Relaxed structures from a DFT study of these cases:
- B in place of one Si atom in the top plane of the Si-terminated PtSi(011) surface; axes b < a < c
- B in place of one Si atom 1.9 Å below the Si-terminated PtSi(011) surface; axes b < a < c
- B in place of one Si atom 3.1 Å below the Si-terminated PtSi(011) surface; axes b < a < c
- B in place of one Si atom 5.1 Å below the Si-terminated PtSi(011) surface; axes b < a < c

They can include metastable forms, forms that only their symmetry keeps from distorting, and reference structures, such as a clean host or a free molecule. Many lattices were held, and may come from another functional. Learned potentials proposed many of the starting structures, and made any amorphous part.

A slab (1 B, 32 Pt and 31 Si atoms), relaxed in rev-vdW-DF2 with the first 20 atoms held:
64
Lattice="8.9815 0 0 -1.863 8.7861 0 0 0 24.9" pbc="T T F"
Si 0.197 2.176 5.5
Si 5.962 3.749 5.5
Si 3.756 6.569 5.5
Si 0.54 8.143 5.5
Pt 2.426 1.629 6.359
Pt 6.959 1.682 6.359
Pt 5.985 6.022 6.359
Pt 1.537 6.075 6.359
Pt -0.69 4.241 6.709
Pt 3.758 4.189 6.709
Pt -1.664 8.582 6.709
Pt 2.869 8.634 6.709
Si 4.755 2.121 7.567
Si 1.539 3.695 7.567
Si -0.667 6.514 7.567
Si 5.098 8.088 7.567
Si 1.659 0.991 8.597
Si 7.425 2.565 8.597
Si 5.218 5.384 8.597
Si 2.002 6.958 8.597
Pt 3.859 0.465 9.517
Pt 8.396 0.514 9.504
Pt 2.977 4.909 9.521
Pt 7.424 4.861 9.501
Pt 5.19 3.047 9.809
Pt 0.726 3.074 9.802
Pt -0.23 7.437 9.806
Pt 4.278 7.467 9.799
Si 6.163 0.953 10.622
Si 2.971 2.555 10.635
Si 0.749 5.348 10.629
Si 6.529 6.953 10.618
Si -0.136 1.418 11.727
Si 6.631 4.228 11.725
Si 3.427 5.807 11.743
Si 1.206 8.626 11.74
Pt -0.12 3.683 12.625
Pt 3.416 8.077 12.639
Pt 4.408 3.768 12.666
Pt -1.02 8.155 12.654
Pt 2.174 1.911 12.825
Pt 6.613 1.892 12.799
Pt 1.207 6.273 12.816
Pt 5.731 6.311 12.797
Si 4.419 1.448 13.746
Si 2.125 4.17 13.747
Si -1.005 5.801 13.679
Si 5.665 8.586 13.666
Si 1.269 0.348 14.934
Si 8.013 3.115 14.935
Si 4.783 4.707 14.97
Si 2.568 7.525 14.952
Pt 5.767 2.579 15.635
Pt 0.225 6.991 15.645
Pt 4.91 7.054 15.641
Pt 1.303 2.657 15.658
Pt 8.001 0.731 15.806
Pt 2.522 5.241 15.833
Pt 7.053 5.266 15.801
Pt 3.493 0.851 15.851
B 7.049 7.475 16.031
Si 5.733 0.304 16.759
Si 3.528 3.141 16.83
Si 0.287 4.694 16.784

A slab (1 B, 32 Pt and 31 Si atoms), relaxed in rev-vdW-DF2 with the first 20 atoms held:
64
Lattice="8.9815 0 0 -1.863 8.7861 0 0 0 24.9" pbc="T T F"
Si 0.197 2.176 5.5
Si 5.962 3.749 5.5
Si 3.756 6.569 5.5
Si 0.54 8.143 5.5
Pt 2.426 1.629 6.359
Pt 6.959 1.682 6.359
Pt 5.985 6.022 6.359
Pt 1.537 6.075 6.359
Pt -0.69 4.241 6.709
Pt 3.758 4.189 6.709
Pt -1.664 8.582 6.709
Pt 2.869 8.634 6.709
Si 4.755 2.121 7.567
Si 1.539 3.695 7.567
Si -0.667 6.514 7.567
Si 5.098 8.088 7.567
Si 1.659 0.991 8.597
Si 7.425 2.565 8.597
Si 5.218 5.384 8.597
Si 2.002 6.958 8.597
Pt 3.858 0.466 9.539
Pt 8.394 0.518 9.512
Pt 2.971 4.908 9.506
Pt 7.419 4.862 9.527
Pt 5.182 3.044 9.791
Pt 0.722 3.071 9.803
Pt -0.217 7.439 9.754
Pt 4.288 7.462 9.806
Si 6.162 0.956 10.614
Si 2.963 2.559 10.645
Si 0.742 5.353 10.612
Si 6.551 6.978 10.644
Si 6.599 4.238 11.732
Si 3.398 5.833 11.732
Si -0.148 1.398 11.762
Si 1.174 8.635 11.767
Pt -0.176 3.692 12.636
Pt 4.371 3.765 12.623
Pt -1.065 8.091 12.585
Pt 3.415 8.119 12.637
Pt 2.115 1.912 12.792
Pt 6.593 1.881 12.789
Pt 1.186 6.277 12.788
Pt 5.684 6.31 12.808
Si 4.353 1.453 13.705
Si 2.079 4.153 13.704
Si -1.041 5.843 13.696
Si 5.737 8.595 13.719
Si 7.955 3.18 14.93
Si 4.715 4.766 14.918
Si 2.513 7.588 14.91
Pt 5.66 2.601 15.544
Pt 0.176 7.173 15.457
Pt 1.226 2.606 15.643
Pt 4.801 7.114 15.574
B 1.181 0.411 15.66
Pt 2.414 5.269 15.748
Pt 3.351 0.874 15.789
Pt 7.971 0.865 15.802
Pt 6.986 5.298 15.787
Si 5.664 0.378 16.718
Si 3.435 3.178 16.737
Si 0.232 4.802 16.721
Si 7.026 7.577 16.762

A slab (1 B, 32 Pt and 31 Si atoms), relaxed in rev-vdW-DF2 with the first 20 atoms held:
64
Lattice="8.9815 0 0 -1.863 8.7861 0 0 0 24.9" pbc="T T F"
Si 0.197 2.176 5.5
Si 5.962 3.749 5.5
Si 3.756 6.569 5.5
Si 0.54 8.143 5.5
Pt 2.426 1.629 6.359
Pt 6.959 1.682 6.359
Pt 5.985 6.022 6.359
Pt 1.537 6.075 6.359
Pt -0.69 4.241 6.709
Pt 3.758 4.189 6.709
Pt -1.664 8.582 6.709
Pt 2.869 8.634 6.709
Si 4.755 2.121 7.567
Si 1.539 3.695 7.567
Si -0.667 6.514 7.567
Si 5.098 8.088 7.567
Si 1.659 0.991 8.597
Si 7.425 2.565 8.597
Si 5.218 5.384 8.597
Si 2.002 6.958 8.597
Pt 3.856 0.469 9.517
Pt 2.975 4.908 9.517
Pt 7.424 4.87 9.502
Pt 8.409 0.516 9.559
Pt 0.721 3.083 9.779
Pt 5.194 3.054 9.801
Pt -0.224 7.439 9.803
Pt 4.269 7.472 9.777
Si 6.165 0.961 10.622
Si 2.967 2.563 10.604
Si 0.744 5.351 10.628
Si 6.527 6.973 10.606
Si 6.612 4.246 11.724
Si 3.415 5.831 11.732
Si 1.164 8.629 11.749
Si -0.122 1.368 11.8
Pt -0.151 3.694 12.596
Pt 3.425 8.118 12.602
Pt 4.392 3.788 12.651
Pt 6.602 1.896 12.803
Pt 2.172 1.95 12.759
Pt 1.2 6.299 12.799
Pt 5.732 6.353 12.768
Pt -0.978 8.253 12.973
Si 4.384 1.453 13.698
Si 2.087 4.178 13.705
Si -1.038 5.827 13.678
Si 5.674 8.59 13.738
Si 7.946 3.15 14.903
Si 4.716 4.747 14.942
Si 2.534 7.551 14.898
B 1.194 0.382 15.151
Pt 1.229 2.557 15.54
Pt 0.195 7.107 15.475
Pt 5.656 2.588 15.578
Pt 4.814 7.084 15.594
Pt 3.361 0.832 15.737
Pt 7.945 0.848 15.811
Pt 2.411 5.241 15.782
Pt 6.994 5.261 15.772
Si 5.658 0.357 16.736
Si 3.398 3.116 16.696
Si 0.225 4.747 16.74
Si 7.092 7.593 16.657

A slab (1 B, 32 Pt and 31 Si atoms), relaxed in rev-vdW-DF2 with the first 20 atoms held:
64
Lattice="8.9815 0 0 -1.863 8.7861 0 0 0 24.9" pbc="T T F"
Si 0.197 2.176 5.5
Si 5.962 3.749 5.5
Si 3.756 6.569 5.5
Si 0.54 8.143 5.5
Pt 2.426 1.629 6.359
Pt 6.959 1.682 6.359
Pt 5.985 6.022 6.359
Pt 1.537 6.075 6.359
Pt -0.69 4.241 6.709
Pt 3.758 4.189 6.709
Pt -1.664 8.582 6.709
Pt 2.869 8.634 6.709
Si 4.755 2.121 7.567
Si 1.539 3.695 7.567
Si -0.667 6.514 7.567
Si 5.098 8.088 7.567
Si 1.659 0.991 8.597
Si 7.425 2.565 8.597
Si 5.218 5.384 8.597
Si 2.002 6.958 8.597
Pt 3.867 0.47 9.502
Pt 8.383 0.532 9.529
Pt 2.964 4.904 9.504
Pt 7.431 4.855 9.514
Pt 5.186 3.047 9.798
Pt 0.734 3.064 9.814
Pt -0.226 7.454 9.789
Pt 4.299 7.466 9.766
Si 0.741 5.351 10.615
Si 6.537 6.951 10.623
Si 6.141 0.953 10.668
Si 2.971 2.541 10.674
Si -0.178 1.453 11.749
Si 6.641 4.223 11.738
Si 3.424 5.816 11.707
Si 1.248 8.68 11.758
Pt 3.444 8.038 12.534
Pt -0.131 3.667 12.632
Pt 4.407 3.795 12.631
Pt -1.021 8.223 12.578
Pt 1.183 6.304 12.783
Pt 5.768 6.311 12.817
Pt 2.333 1.908 12.927
Pt 6.471 1.867 12.867
Si 2.124 4.221 13.704
Si -0.992 5.886 13.714
Si 5.639 8.596 13.688
B 4.47 1.802 13.76
Si 2.586 7.623 14.81
Si 1.218 0.405 14.865
Si 7.994 3.222 14.92
Si 4.781 4.827 14.908
Pt 3.532 0.974 15.515
Pt 5.71 2.691 15.54
Pt 1.293 2.759 15.607
Pt 0.311 7.077 15.562
Pt 4.85 7.149 15.613
Pt 7.954 0.905 15.758
Pt 2.527 5.326 15.767
Pt 7.038 5.327 15.809
Si 5.673 0.419 16.674
Si 3.512 3.209 16.702
Si 7.09 7.626 16.748
Si 0.305 4.82 16.762

A slab (1 B, 32 Pt and 31 Si atoms), relaxed in rev-vdW-DF2 with the first 20 atoms held:
64
Lattice="8.9815 0 0 -1.863 8.7861 0 0 0 24.9" pbc="T T F"
Si 0.197 2.176 5.5
Si 5.962 3.749 5.5
Si 3.756 6.569 5.5
Si 0.54 8.143 5.5
Pt 2.426 1.629 6.359
Pt 6.959 1.682 6.359
Pt 5.985 6.022 6.359
Pt 1.537 6.075 6.359
Pt -0.69 4.241 6.709
Pt 3.758 4.189 6.709
Pt -1.664 8.582 6.709
Pt 2.869 8.634 6.709
Si 4.755 2.121 7.567
Si 1.539 3.695 7.567
Si -0.667 6.514 7.567
Si 5.098 8.088 7.567
Si 1.659 0.991 8.597
Si 7.425 2.565 8.597
Si 5.218 5.384 8.597
Si 2.002 6.958 8.597
Pt 8.385 0.517 9.506
Pt 2.966 4.89 9.499
Pt 7.415 4.869 9.498
Pt 3.783 0.398 9.768
Pt 5.171 3.036 9.765
Pt 0.712 3.089 9.791
Pt -0.236 7.422 9.751
Pt 4.255 7.448 9.776
Si 6.147 0.967 10.606
Si 2.954 2.537 10.634
Si 0.748 5.369 10.611
Si 6.531 6.981 10.602
Si -0.124 1.455 11.71
Si 6.604 4.276 11.709
Si 3.394 5.848 11.708
B 1.153 8.72 11.804
Pt -0.859 8.222 12.508
Pt 3.223 8.196 12.459
Pt -0.168 3.746 12.589
Pt 4.401 3.791 12.584
Pt 6.619 1.893 12.784
Pt 2.163 1.965 12.819
Pt 1.207 6.297 12.785
Pt 5.688 6.4 12.766
Si 4.384 1.482 13.668
Si 2.095 4.211 13.688
Si -1.032 5.934 13.653
Si 5.665 8.604 13.65
Si 1.197 0.393 14.837
Si 2.53 7.602 14.81
Si 7.953 3.207 14.877
Si 4.745 4.78 14.876
Pt 5.678 2.642 15.561
Pt 1.245 2.73 15.597
Pt 0.261 7.052 15.559
Pt 4.796 7.125 15.554
Pt 7.921 0.884 15.731
Pt 6.993 5.313 15.745
Pt 3.438 0.906 15.764
Pt 2.497 5.287 15.756
Si 5.679 0.362 16.709
Si 3.475 3.199 16.738
Si 0.255 4.786 16.724
Si 7.04 7.601 16.707
